Relaxed structures from a DFT study of a free-standing (001) film of 5 cation layers cut from antipolar orthorhombic (Pbca) HfO2; indexed on a 10.0 × 5.2 × 5.0 Å cell, bare

They can include metastable forms, forms that only their symmetry keeps from distorting, and reference structures, such as a clean host or a free molecule. Many lattices were held, and may come from another functional. Learned potentials proposed many of the starting structures, and made any amorphous part.

A film (20 Hf and 40 O atoms), relaxed in r2SCAN+rVV10:
60
Lattice="5.2154 0 0 0 9.9764 0 0 0 27.7" pbc="T T F"
O 1.518 2.039 6.98
O 4.126 2.944 6.98
Hf 5.084 1.521 7.939
Hf 2.477 3.462 7.939
O 3.789 0.022 8.734
O 1.181 4.962 8.734
O 3.682 5.122 8.827
O 1.075 9.838 8.827
O 0.987 2.437 9.44
O 3.595 2.546 9.439
Hf 2.408 0.892 9.993
Hf 5.015 4.091 9.993
Hf 2.394 6.081 10.077
Hf 5.001 8.879 10.077
O 0.57 7.059 10.597
O 3.178 7.901 10.595
O 3.973 0.229 11.323
O 1.365 4.755 11.323
O 3.83 5.241 11.361
O 1.222 9.719 11.361
O 1.982 2.046 12.003
O 4.589 2.938 12.002
Hf 0.191 1.205 12.628
Hf 2.798 3.78 12.628
Hf 0.176 6.13 12.57
Hf 2.783 8.831 12.571
O 1.954 7.075 13.167
O 4.562 7.886 13.167
O 3.857 0.233 13.834
O 1.25 4.751 13.834
O 3.977 5.221 13.865
O 1.369 9.739 13.866
O 0.665 2.087 14.532
O 3.272 2.898 14.532
Hf 2.443 1.141 15.129
Hf 5.051 3.842 15.129
Hf 2.428 6.192 15.071
Hf 5.036 8.768 15.071
O 0.637 7.034 15.697
O 3.244 7.927 15.696
O 4.004 0.253 16.339
O 1.396 4.731 16.338
O 3.862 5.217 16.377
O 1.254 9.743 16.377
O 2.048 2.071 17.104
O 4.656 2.912 17.103
Hf 0.225 1.092 17.623
Hf 2.833 3.891 17.622
Hf 0.211 5.881 17.706
Hf 2.819 9.079 17.706
O 1.632 7.426 18.26
O 4.239 7.534 18.26
O 4.152 0.133 18.872
O 1.544 4.85 18.872
O 4.046 5.009 18.965
O 1.438 9.95 18.966
Hf 2.751 6.509 19.761
Hf 0.143 8.45 19.761
O 1.102 7.028 20.72
O 3.71 7.932 20.72

A film (20 Hf and 40 O atoms), relaxed in r2SCAN+rVV10:
60
Lattice="5.2154 0 0 0 9.9764 0 0 0 27.8" pbc="T T F"
O 3.301 2.099 7.004
O 0.693 2.89 7.005
Hf 4.894 1.526 8.001
Hf 2.287 3.462 8.001
O 3.58 5.014 8.856
O 1.077 5.072 8.857
O 3.684 9.892 8.856
O 0.972 9.95 8.855
O 1.118 2.471 9.471
O 3.725 2.517 9.471
Hf 2.391 0.902 10.064
Hf 4.999 4.085 10.064
Hf 2.366 6.076 10.148
Hf 4.973 8.888 10.148
O 0.581 7.088 10.703
O 3.188 7.876 10.702
O 3.978 0.232 11.405
O 1.37 4.755 11.405
O 3.841 5.238 11.407
O 1.233 9.726 11.407
O 1.982 2.051 12.075
O 4.589 2.935 12.074
Hf 0.175 6.137 12.642
Hf 2.783 8.827 12.642
Hf 0.191 1.203 12.704
Hf 2.799 3.785 12.704
O 1.949 7.078 13.255
O 4.556 7.885 13.255
O 3.854 0.234 13.909
O 1.246 4.753 13.91
O 3.972 5.222 13.93
O 1.364 9.741 13.93
O 0.663 2.088 14.606
O 3.27 2.9 14.606
Hf 2.424 6.195 15.148
Hf 5.032 8.768 15.148
Hf 2.441 1.142 15.201
Hf 5.049 3.845 15.201
O 0.635 7.036 15.779
O 3.243 7.928 15.778
O 4.003 0.255 16.412
O 1.395 4.731 16.412
O 3.861 5.218 16.447
O 1.254 9.746 16.447
O 2.048 2.073 17.177
O 4.655 2.914 17.175
Hf 0.224 1.094 17.695
Hf 2.832 3.892 17.695
Hf 0.21 5.883 17.78
Hf 2.818 9.08 17.78
O 1.63 7.428 18.336
O 4.238 7.535 18.336
O 4.151 0.135 18.946
O 1.544 4.852 18.945
O 4.044 5.011 19.038
O 1.436 9.952 19.038
Hf 2.75 6.511 19.835
Hf 0.142 8.452 19.835
O 1.102 7.03 20.796
O 3.709 7.933 20.795

A film (20 Hf and 40 O atoms), relaxed in r2SCAN+rVV10:
60
Lattice="5.2154 0 0 0 9.9764 0 0 0 27.8" pbc="T T F"
O 3.289 2.096 6.981
O 0.681 2.889 6.981
Hf 4.884 1.524 7.977
Hf 2.276 3.461 7.977
O 3.57 5.013 8.832
O 1.067 5.071 8.834
O 0.962 9.949 8.832
O 3.675 9.891 8.833
O 1.107 2.47 9.446
O 3.714 2.515 9.446
Hf 2.381 0.902 10.04
Hf 4.989 4.083 10.039
Hf 2.356 6.075 10.125
Hf 4.964 8.887 10.125
O 0.571 7.087 10.68
O 3.179 7.875 10.68
O 3.968 0.23 11.385
O 1.36 4.755 11.384
O 3.832 5.238 11.383
O 1.224 9.724 11.384
O 1.974 2.05 12.043
O 4.581 2.934 12.042
Hf 0.167 6.135 12.62
Hf 2.775 8.826 12.62
Hf 0.185 1.202 12.677
Hf 2.793 3.783 12.677
O 1.94 7.077 13.231
O 4.548 7.884 13.231
O 3.849 0.233 13.895
O 1.241 4.752 13.895
O 3.965 5.221 13.904
O 1.357 9.74 13.905
O 0.659 2.089 14.568
O 3.267 2.896 14.568
Hf 2.414 6.19 15.122
Hf 5.022 8.771 15.122
Hf 2.432 1.146 15.18
Hf 5.04 3.838 15.18
O 0.626 7.039 15.757
O 3.233 7.923 15.756
O 3.983 0.249 16.416
O 1.375 4.735 16.416
O 3.846 5.218 16.415
O 1.239 9.743 16.415
O 2.028 2.098 17.12
O 4.635 2.886 17.12
Hf 0.243 1.086 17.675
Hf 2.85 3.898 17.674
Hf 0.217 5.89 17.76
Hf 2.825 9.071 17.76
O 1.491 7.457 18.354
O 4.099 7.503 18.354
O 4.244 0.024 18.968
O 1.531 0.082 18.967
O 4.139 4.902 18.966
O 1.636 4.96 18.968
Hf 2.929 6.511 19.823
Hf 0.321 8.449 19.823
O 4.524 7.083 20.818
O 1.916 7.876 20.819

A film (20 Hf and 40 O atoms), relaxed in r2SCAN+rVV10:
60
Lattice="5.2154 0 0 0 9.9764 0 0 0 27.5" pbc="T T F"
O 1.803 1.982 6.981
O 4.411 3.039 6.988
Hf 0.05 1.416 7.722
Hf 2.655 3.602 7.723
O 3.842 0.147 8.576
O 1.233 4.874 8.575
O 3.751 5.251 8.612
O 1.144 9.745 8.613
O 0.663 2.219 9.438
O 3.269 2.801 9.441
Hf 2.397 0.952 9.824
Hf 5.003 4.066 9.821
Hf 2.399 6.095 9.902
Hf 5.007 8.9 9.902
O 0.579 7.078 10.399
O 3.187 7.917 10.397
O 3.943 0.253 11.137
O 1.335 4.763 11.135
O 3.815 5.249 11.164
O 1.207 9.744 11.164
O 1.976 2.039 11.867
O 4.584 2.976 11.866
Hf 0.168 1.224 12.44
Hf 2.775 3.793 12.438
Hf 0.16 6.141 12.382
Hf 2.767 8.85 12.382
O 1.941 7.085 12.962
O 4.548 7.906 12.963
O 3.838 0.247 13.645
O 1.23 4.768 13.644
O 3.955 5.241 13.67
O 1.348 9.75 13.671
O 0.634 2.092 14.356
O 3.242 2.922 14.356
Hf 2.421 1.158 14.936
Hf 5.028 3.856 14.935
Hf 2.409 6.206 14.878
Hf 5.017 8.785 14.878
O 0.616 7.048 15.494
O 3.223 7.943 15.493
O 3.982 0.268 16.145
O 1.375 4.746 16.145
O 3.841 5.234 16.183
O 1.233 9.758 16.183
O 2.029 2.084 16.914
O 4.637 2.93 16.912
Hf 0.203 1.109 17.427
Hf 2.811 3.905 17.427
Hf 0.189 5.895 17.512
Hf 2.797 9.096 17.512
O 1.613 7.439 18.06
O 4.221 7.553 18.059
O 4.13 0.152 18.678
O 1.523 4.864 18.677
O 4.023 5.027 18.77
O 1.415 9.964 18.771
Hf 2.726 6.525 19.563
Hf 0.119 8.467 19.563
O 1.073 7.04 20.519
O 3.68 7.954 20.517
